Relaxed structures: amorphous Ca70Zr20Co10

A learned potential made each cell by melting and quenching, and DFT then relaxed it at 0 K.

A cell of the glass, with its volume free (70 Ca, 10 Co and 20 Zr atoms), relaxed in r2SCAN:
100
Lattice="15.2864 0 0 0 15.2864 0 0 0 15.2864" pbc="T T T"
Ca 9.661 8.841 0.02
Ca 11.572 0.161 0.076
Co 14.378 0.364 0.147
Ca 2.213 10.475 0.397
Zr 13.714 2.763 0.632
Zr 13.956 13.186 0.832
Zr 1.448 13.849 0.755
Ca 9.14 12.372 0.926
Ca 9.538 3.684 0.975
Co 0.802 2.432 1.312
Co 5.426 0.316 1.39
Zr 3.961 7.289 1.646
Ca 13.05 9.949 1.734
Zr 3.021 1.232 1.829
Zr 5.779 2.92 1.815
Zr 2.535 4.457 1.766
Ca 7.424 6.335 1.964
Ca 0.341 7.071 2.089
Ca 8.267 0.434 2.204
Co 4.869 5.217 2.319
Zr 15.002 0.424 2.524
Ca 6.248 9.919 2.498
Ca 4.116 13.14 2.615
Ca 11.702 1.979 3.25
Ca 11.796 13.443 3.385
Ca 11.889 6.032 3.547
Co 2.74 6.364 3.493
Ca 9.895 9.457 3.73
Zr 5.439 0.624 3.813
Ca 0.317 12.381 3.781
Ca 15.17 3.607 3.916
Ca 2.74 9.366 4.199
Ca 7.48 12.876 4.393
Ca 7.583 3.307 4.733
Ca 5.292 6.801 4.821
Ca 3.763 3.517 4.892
Ca 2.216 0.044 5.212
Ca 13.844 9.13 5.461
Ca 9.321 0.185 5.707
Ca 13.71 0.453 5.809
Ca 8.988 6.468 5.884
Ca 1.565 6.421 6.103
Ca 10.817 11.83 6.322
Ca 4.431 12.245 6.387
Ca 11.009 3.352 6.541
Ca 7.319 9.752 6.506
Ca 5.779 0.442 7.161
Ca 13.438 5.782 7.5
Ca 14.314 12.59 7.486
Ca 0.514 2.61 7.783
Ca 10.908 8.629 7.909
Ca 1.656 10.285 7.854
Ca 6.515 4.955 8.181
Ca 4.44 8.198 8.264
Ca 11.534 14.869 8.332
Ca 8.156 12.873 8.615
Ca 2.24 14.23 9.216
Ca 8.767 1.862 9.254
Ca 3.844 2.686 9.353
Ca 14.246 8.707 9.638
Ca 12.697 2.76 9.746
Ca 9.979 5.49 9.753
Ca 1.702 5.838 9.957
Ca 11.58 11.578 10.086
Ca 7.813 8.74 10.205
Ca 4.97 11.549 10.335
Zr 14.317 0.004 10.353
Ca 6.177 14.919 11.021
Ca 15.111 11.986 11.115
Zr 0.749 2.533 11.354
Ca 5.036 6.484 11.504
Ca 2.444 9.506 11.667
Ca 13.844 5.495 11.769
Ca 11.091 14.913 11.806
Co 0.906 15.183 11.796
Ca 6.555 3.201 11.911
Zr 3.221 0.59 12.022
Ca 11.177 8.302 11.985
Ca 8.45 11.791 12.435
Zr 3.104 3.632 12.602
Zr 13.761 1.941 12.929
Ca 10.655 3.351 12.86
Zr 2.252 13.209 13.107
Zr 14.487 14.223 13.329
Ca 8.193 5.973 13.506
Ca 14.589 9.196 13.659
Ca 12.025 11.717 13.785
Ca 8.14 0.669 14.033
Ca 2.214 6.712 14.005
Ca 5.737 9.094 14.095
Zr 0.463 4.015 14.192
Zr 1.304 1.171 14.298
Co 0.283 12.221 14.353
Zr 4.919 1.505 14.473
Ca 5.516 13.171 14.576
Co 6.904 3.258 14.801
Zr 4.995 4.844 14.945
Co 3.311 14.849 14.897
Co 3.027 3.106 15.079
Ca 12.481 6.087 15.108

A cell of the glass, with its volume free (70 Ca, 10 Co and 20 Zr atoms), relaxed in r2SCAN:
100
Lattice="15.2684 0 0 0 15.2684 0 0 0 15.2684" pbc="T T T"
Ca 0.795 10.267 0.114
Ca 6.428 0.246 0.212
Ca 2.77 0.479 0.157
Ca 4.403 9.375 0.356
Ca 12.315 12.645 0.354
Ca 9.985 9.761 0.51
Ca 7.175 6.701 0.667
Ca 7.179 11.915 0.706
Ca 4.78 3.597 1.081
Ca 0.858 3.369 1.425
Ca 0.219 13.562 1.516
Ca 12.562 4.689 1.749
Ca 9.014 2.835 1.808
Ca 12.822 1.071 2.179
Ca 9.546 14.157 2.248
Ca 3.917 13.025 2.506
Ca 0.05 6.909 2.64
Ca 3.72 6.628 2.681
Ca 9.987 6.844 2.993
Ca 13.583 10.079 3.151
Ca 6.619 9.063 3.495
Ca 2.61 9.884 3.897
Ca 5.714 1.06 4.023
Ca 6.828 4.916 4.087
Ca 1.291 0.679 4.38
Ca 12.469 13.384 4.368
Ca 7.167 12.868 4.613
Ca 10.033 10.263 4.743
Ca 3.081 3.876 4.935
Ca 14.675 3.775 5.089
Ca 0.53 12.602 5.24
Ca 11.165 3.442 5.309
Ca 9.403 0.5 5.388
Ca 12.554 6.9 5.519
Ca 0.93 7.217 6.061
Ca 3.621 13.701 6.492
Zr 13.41 0.562 6.585
Ca 4.44 6.896 6.603
Ca 8.235 7.244 6.752
Ca 5.946 10.492 6.919
Ca 13.708 10.119 7.023
Co 0.491 14.996 7.015
Ca 7.381 3.036 7.195
Ca 10.52 12.871 7.33
Zr 0.45 2.086 7.819
Ca 3.806 1.823 7.936
Ca 2.255 10.135 7.889
Co 13.174 2.508 8.146
Zr 14.191 13.278 8.119
Zr 13.908 4.819 8.325
Zr 1.788 4.962 8.264
Ca 7.032 14.508 8.335
Zr 11.058 1.001 8.535
Ca 10.494 4.544 8.557
Ca 11.238 8.335 8.625
Co 2.389 7.402 9.01
Zr 15.094 7.578 9.212
Co 12.119 14.105 9.271
Ca 1.658 14.576 9.718
Ca 8.562 10.652 9.764
Ca 5.171 4.589 9.913
Ca 5.211 8.301 9.864
Zr 13.894 0.496 9.955
Co 2.669 3.609 10.15
Ca 4.497 12.142 10.126
Zr 12.133 11.545 10.175
Zr 15.165 10.898 10.311
Co 13.274 9.252 10.411
Zr 0.373 3.254 10.527
Co 14.243 13.148 10.594
Zr 10.019 14.029 10.589
Zr 12.493 3.067 10.712
Co 14.711 5.641 10.715
Ca 8.727 1.991 10.772
Ca 8.534 6.467 10.923
Zr 12.324 6.181 10.989
Co 11.402 0.757 11.076
Zr 1.954 6.016 11.051
Ca 4.829 0.801 11.555
Co 10.533 4.363 11.603
Ca 2.51 9.406 12.009
Zr 11.419 8.922 12.077
Zr 14.488 8.175 12.165
Ca 7.199 13.225 12.265
Zr 12.525 13.853 12.255
Zr 10.382 11.698 12.675
Ca 0.707 13.102 12.852
Zr 13.359 10.943 12.985
Ca 2.74 3.346 13.073
Ca 4.914 6.426 13.123
Ca 7.322 9.449 13.053
Ca 14.172 4.825 13.447
Ca 14.59 1.114 13.512
Ca 7.375 3.586 13.564
Ca 11.246 2.566 13.791
Ca 4.054 12.614 13.924
Ca 9.778 14.859 13.943
Ca 10.347 6.043 14.048
Ca 1.688 6.709 14.693
Ca 13.056 8.132 15.188

A cell of the glass, with its volume free (70 Ca, 10 Co and 20 Zr atoms), relaxed in r2SCAN:
100
Lattice="15.2813 0 0 0 15.2813 0 0 0 15.2813" pbc="T T T"
Ca 4.079 9.433 0.231
Ca 1.141 7.133 0.289
Ca 7.113 11.756 0.252
Ca 5.34 4.784 0.405
Ca 7.602 0.452 0.798
Ca 13.386 4.534 0.825
Ca 3.657 13.16 0.77
Ca 7.28 7.942 0.853
Ca 10.675 7.317 0.968
Ca 9.027 3.938 1.11
Ca 10.285 13.31 1.156
Ca 0.445 0.09 1.52
Ca 1.746 3.735 1.716
Ca 12.904 10.731 1.684
Ca 11.646 1.11 2.41
Ca 4.388 0.997 2.622
Ca 3.741 6.958 2.755
Ca 9.321 10.265 2.95
Ca 13.961 7.424 3.068
Ca 1.563 10.035 3.065
Ca 5.447 10.18 3.559
Ca 6.884 13.488 3.838
Ca 10.76 5.283 4.096
Ca 14.238 12.997 4.244
Ca 13.787 3.247 4.345
Ca 4.856 3.998 4.423
Ca 2.775 13.35 4.375
Ca 7.328 6.862 4.472
Ca 8.269 1.771 4.584
Ca 1.079 5.595 4.972
Ca 10.595 13.445 5.232
Ca 1.55 1.557 5.299
Ca 11.827 9.156 5.56
Ca 3.634 7.806 6.212
Ca 0.115 9.51 6.327
Zr 13.19 6.051 6.511
Ca 8.375 10.202 6.581
Ca 4.856 0.623 6.676
Ca 13.628 0.324 6.929
Ca 4.673 11.492 6.889
Ca 11.119 3.029 7.085
Ca 9.704 6.613 7.539
Ca 7.659 13.643 7.617
Zr 14.821 3.776 7.662
Ca 6.924 3.979 7.652
Ca 3.117 4.278 7.726
Ca 1.101 13.022 7.766
Co 13.497 8.042 7.851
Ca 12.896 11.74 8.047
Zr 0.43 6.657 8.239
Ca 6.291 7.767 8.455
Zr 11.411 8.916 9.167
Co 8.845 9.178 9.215
Ca 1.286 1.197 9.307
Ca 2.491 9.547 9.265
Ca 10.65 14.909 9.37
Zr 9.791 11.392 9.531
Ca 12.827 5.849 9.794
Ca 4.084 13.869 9.823
Ca 7.214 0.937 10.029
Zr 14.358 8.842 10.029
Ca 6.628 10.892 10.186
Ca 13.046 2.486 10.441
Zr 3.425 6.46 10.424
Ca 9.484 3.844 10.474
Zr 0.793 4.486 10.507
Co 0.816 6.919 10.723
Ca 13.872 14.281 10.711
Ca 4.167 2.862 10.904
Zr 6.472 5.484 10.913
Zr 9.155 7.393 10.959
Co 4.502 8.619 11.01
Co 6.684 7.976 11.217
Zr 12.174 11.098 11.428
Ca 0.414 11.425 11.511
Co 9.932 10.011 11.721
Zr 11.955 8.168 12.172
Zr 1.998 8.266 12.478
Ca 9.303 12.963 12.523
Co 14.749 8.779 12.616
Ca 4.094 11.091 12.569
Zr 14.741 6.257 12.735
Co 5.035 4.803 12.795
Ca 1.79 14.481 12.884
Zr 7.716 9.292 13.008
Zr 2.518 5.158 13.062
Zr 5.001 7.237 13.082
Ca 5.819 14.394 13.052
Ca 7.212 2.825 13.171
Ca 11.248 5.125 13.31
Ca 15.219 2.577 13.41
Zr 7.963 6.118 13.503
Ca 10.84 1.232 13.593
Co 9.707 7.902 13.586
Co 13.176 10.53 13.636
Zr 10.659 10.189 14.199
Ca 13.247 13.414 14.206
Ca 3.707 1.943 14.334
Zr 13.401 8.356 14.692
Ca 0.618 10.862 14.852

A cell of the glass, with its volume free (70 Ca, 10 Co and 20 Zr atoms), relaxed in r2SCAN:
100
Lattice="15.303 0 0 0 15.303 0 0 0 15.303" pbc="T T T"
Ca 6.656 7.969 0.178
Ca 12.146 12.936 0.492
Ca 13.873 6.152 0.596
Ca 9.329 1.006 0.718
Ca 7.923 4.486 0.679
Ca 9.554 10.485 0.674
Ca 2.87 9.238 1.228
Ca 2.03 5 1.423
Ca 2.33 1.08 1.887
Ca 0.224 12.106 1.906
Ca 11.204 3.732 2.242
Ca 13.39 0.3 2.293
Ca 6.141 14.831 2.312
Ca 6.344 10.91 2.438
Ca 9.118 7.45 2.933
Ca 12.433 9.814 2.943
Ca 5.569 3.198 3.011
Ca 9.578 13.483 3.106
Ca 5.122 6.813 3.506
Ca 3.286 13.002 3.628
Ca 14.56 3.501 3.757
Ca 0.641 7.795 3.955
Ca 12.48 6.511 4.365
Ca 12.803 12.841 4.886
Ca 8.2 1.194 5.046
Ca 9.377 10.33 5.114
Ca 0.642 0.019 5.182
Ca 2.467 3.837 5.167
Ca 8.984 4.704 5.224
Ca 11.893 1.45 5.49
Ca 4.259 10.05 5.493
Ca 4.373 0.753 5.589
Ca 0.622 11.145 5.667
Ca 6.618 12.963 5.817
Zr 12.634 9.688 6.444
Zr 15.204 5.555 6.528
Ca 7.105 7.765 6.735
Ca 3.023 7.144 6.909
Ca 10.02 13.582 7.043
Ca 5.573 4.137 7.099
Co 13.087 6.901 7.112
Zr 10.639 7.45 7.07
Zr 12.178 4.628 7.235
Zr 15.168 8.241 7.743
Co 12.228 11.778 7.715
Ca 3.165 13.134 7.678
Ca 14.646 2.561 7.942
Ca 13.857 14.242 8.073
Zr 10.126 10.432 8.318
Ca 6.697 0.534 8.57
Zr 14.482 10.989 8.639
Zr 2.016 4.593 8.679
Ca 8.99 4.355 9.044
Co 11.473 6.042 9.033
Ca 6.393 10.721 9.012
Ca 2.494 1.249 9.088
Ca 10.83 1.057 9.201
Zr 12.474 8.728 9.277
Zr 14.335 5.691 9.434
Co 1.379 6.952 9.384
Ca 2.446 9.885 9.522
Ca 9.118 7.842 10.026
Ca 4.859 6.98 10.102
Zr 12.025 12.163 10.159
Zr 12.178 3.819 10.363
Co 0.51 3.726 10.553
Ca 8.65 13.196 10.562
Ca 0.863 13.323 10.749
Ca 5.056 3.34 10.793
Co 10.222 10.632 10.812
Zr 15.023 8.427 11.097
Co 14.168 10.981 11.051
Ca 14.3 1.316 11.352
Zr 2.013 5.556 11.513
Zr 11.909 6.513 11.459
Ca 4.735 14.222 11.529
Co 2.122 8.016 11.72
Ca 8.228 1.592 12.061
Zr 12.144 9.57 12.164
Zr 14.332 4.933 12.5
Ca 7.798 5.567 12.509
Ca 8.062 9.877 12.59
Ca 2.15 2.34 12.816
Zr 13.569 12.467 12.803
Ca 4.38 9.406 12.863
Ca 11.473 15.186 12.904
Zr 10.618 11.924 12.953
Co 13.672 7.383 13.081
Ca 1.17 10.754 13.144
Ca 11.105 3.678 13.6
Zr 0.973 7.3 13.8
Co 1.174 4.852 13.866
Ca 4.213 5.577 14.046
Ca 7.712 13.391 14.349
Ca 0.428 14.474 14.407
Ca 5.465 1.651 14.581
Ca 10.637 7.305 14.603
Ca 13.743 9.634 14.957
Ca 14.537 2.674 15.108
Ca 3.893 12.89 15.136

A cell of the glass, with its volume free (70 Ca, 10 Co and 20 Zr atoms), relaxed in r2SCAN:
100
Lattice="15.2884 0 0 0 15.2884 0 0 0 15.2884" pbc="T T T"
Ca 6.129 10.125 0.001
Ca 2.118 1.829 0.493
Co 1.612 12.168 0.932
Zr 12.534 13.08 0.969
Zr 12.611 9.706 1.189
Ca 5.841 1.015 1.252
Ca 13.499 1.227 1.303
Ca 12.992 5.832 1.276
Zr 2.451 7.702 1.432
Ca 9.619 0.05 1.74
Ca 9.472 11.263 1.718
Ca 8.27 3.841 1.888
Ca 5.664 7.096 2.115
Co 0.015 7.271 2.057
Zr 0.466 10.009 2.402
Zr 3.577 10.556 2.351
Ca 2.924 14.342 2.481
Ca 0.613 4.437 2.629
Ca 9.93 7.559 2.564
Ca 6.257 13.009 2.585
Zr 15.156 13.161 2.645
Co 13.373 11.435 2.774
Ca 4.335 3.902 3.5
Co 3.432 8.445 3.625
Co 1.998 12.005 3.597
Zr 13.491 8.347 3.701
Ca 11.399 2.828 4.041
Zr 1.217 7.282 4.213
Ca 0.293 1.126 4.341
Zr 11.606 10.605 4.27
Ca 12.276 14.08 4.328
Ca 6.696 9.577 4.374
Ca 7.782 1.431 4.979
Ca 7.631 5.458 5.04
Zr 2.212 10.089 5.2
Zr 14.596 11.372 5.229
Ca 8.67 12.901 5.293
Ca 4.084 0.706 5.44
Co 15.211 8.991 5.445
Ca 13.531 5.648 5.482
Zr 1.649 13.425 5.528
Ca 4.6 12.234 5.88
Ca 4.36 7.11 5.967
Ca 10.027 8.087 6.278
Ca 1.904 4.097 6.421
Zr 13.029 9.056 6.624
Co 1.492 11.623 7.106
Ca 13.702 2.411 7.335
Ca 11.337 11.773 7.519
Ca 14.401 14.079 7.467
Ca 10.543 0.184 7.578
Ca 10.06 4.113 7.551
Ca 5.803 3.43 7.707
Ca 0.789 7.514 7.684
Ca 7.356 10.712 8.144
Ca 6.109 14.564 8.288
Ca 7.36 6.925 8.661
Ca 3.516 9.892 8.713
Zr 2.397 13.279 8.666
Ca 2.767 1.372 8.868
Ca 14.895 10.726 8.903
Ca 12.712 6.531 9.024
Ca 3.629 6.047 9.573
Ca 0.205 4.219 9.96
Ca 10.604 9.291 10.016
Ca 8.457 1.766 10.16
Zr 0.133 0.11 10.426
Ca 12.189 2.215 10.648
Ca 8.844 13.173 10.608
Co 2.575 14.47 10.739
Ca 12.68 13.368 10.798
Ca 4.776 12.239 11.239
Ca 9.867 5.444 11.286
Ca 6.302 4.548 11.472
Ca 1.194 8.167 11.694
Ca 7.439 9.258 11.834
Ca 5.206 0.519 11.869
Ca 2.881 3.345 12.027
Ca 0.963 12.363 12.033
Ca 13.448 9.804 12.266
Ca 13.417 5.977 12.617
Co 14.58 14.869 12.7
Zr 1.87 0.169 12.76
Ca 14.663 2.372 13.303
Ca 4.299 7.518 13.379
Ca 11.445 15.272 13.588
Ca 10.835 11.64 13.656
Co 13.488 13.174 13.738
Ca 7.999 2.152 13.757
Ca 10.823 8.033 14.072
Ca 7.629 13.598 14.186
Ca 7.819 6.288 14.436
Ca 11.051 3.712 14.531
Ca 1.228 5.496 14.486
Ca 3.815 13.281 14.622
Zr 2.214 10.15 14.861
Ca 4.816 4.228 15.041
Zr 14.642 11.3 15.028
Zr 15.006 8.342 15.099
Zr 0.247 14.15 15.066

A cell of the glass, with its volume free (70 Ca, 10 Co and 20 Zr atoms), relaxed in r2SCAN:
100
Lattice="15.3005 0 0 0 15.3005 0 0 0 15.3005" pbc="T T T"
Zr 13.262 2.576 0.035
Ca 6.725 1.574 0.177
Zr 10.288 1.611 0.269
Ca 6.97 5.597 0.333
Ca 3.382 3.46 0.363
Zr 12.702 12.287 0.43
Co 14.706 10.867 0.529
Ca 6.208 13.026 0.467
Co 12.82 6.638 0.74
Ca 10.154 8.333 0.662
Zr 0.45 0.971 0.908
Zr 11.029 4.718 1.034
Co 0.648 3.447 1.332
Ca 9.659 13.706 1.306
Zr 12.679 15.225 1.29
Zr 0.214 13.172 1.408
Co 14.871 7.096 1.754
Zr 13.521 9.189 1.9
Co 11.665 2.482 2.076
Zr 1.664 5.817 2.319
Zr 14 4.664 2.371
Ca 4.586 7.858 2.411
Ca 3.065 15.015 2.615
Ca 8.548 3.096 2.914
Co 14.146 11.345 2.949
Ca 1.375 9.68 2.987
Ca 7.573 10.507 2.993
Zr 11.9 6.874 3.06
Co 0.107 15.111 3.196
Zr 13.818 1.761 3.381
Ca 6.763 14.987 3.442
Ca 8.565 6.816 3.536
Ca 11.153 11.003 3.47
Zr 13.339 13.504 3.533
Zr 1.326 2.881 3.597
Zr 11.537 3.91 4.098
Ca 4.838 4.279 4.143
Ca 10.712 0.356 4.25
Zr 14.828 7.086 4.233
Ca 4.537 11.877 4.556
Co 1.052 5.181 4.736
Ca 0.856 12.803 4.961
Zr 2.626 6.902 5.193
Zr 14.278 4.096 5.45
Ca 13.763 9.936 5.631
Ca 5.844 7.851 5.891
Ca 4.025 0.641 6.021
Ca 8.384 12.964 6.104
Ca 0.005 0.745 6.236
Ca 7.941 1.456 6.443
Ca 8.856 4.824 6.435
Ca 11.916 6.603 6.423
Ca 9.465 9.409 6.404
Ca 2.17 9.774 6.884
Ca 2.112 3.988 7.031
Ca 12.271 12.945 7.019
Ca 11.828 2.315 7.314
Ca 0.032 6.884 7.624
Ca 5.705 10.826 8.156
Ca 5.507 3.823 8.252
Ca 2.659 13.11 8.34
Ca 3.799 7.245 8.974
Ca 8.082 7.293 8.957
Ca 6.222 14.772 9.029
Ca 10.137 14.865 9.252
Ca 2.601 1.295 9.54
Ca 11.859 9.031 9.605
Ca 14.568 3.636 9.688
Ca 14.839 11.233 9.718
Ca 11.239 5.331 9.802
Ca 14.197 15.082 9.839
Ca 8.591 2.806 9.904
Ca 8.893 11.423 9.933
Ca 2.64 4.622 11.221
Ca 15.233 7.41 11.266
Ca 6.152 9.164 11.402
Ca 2.616 10.145 11.428
Ca 6.303 5.495 11.714
Ca 1.712 13.819 11.819
Ca 5.451 1.896 11.946
Ca 5.548 12.757 12.05
Ca 12.016 12.849 12.056
Ca 11.918 1.746 12.162
Ca 9.371 7.685 12.471
Ca 8.747 14.974 12.893
Ca 0.729 1.975 12.97
Ca 12.409 5.514 13.269
Ca 9.133 3.798 13.375
Ca 12.807 9.33 13.671
Zr 15.145 11.922 13.727
Ca 3.7 7.052 13.821
Ca 9.276 11.311 13.829
Zr 14.015 14.811 13.891
Ca 3.566 15.22 14.368
Co 1.002 14.134 14.524
Co 11.483 14.958 14.46
Ca 0.219 5.219 14.58
Ca 0.746 8.644 14.889
Ca 6.404 9.348 14.904
Ca 2.914 11.595 15.13
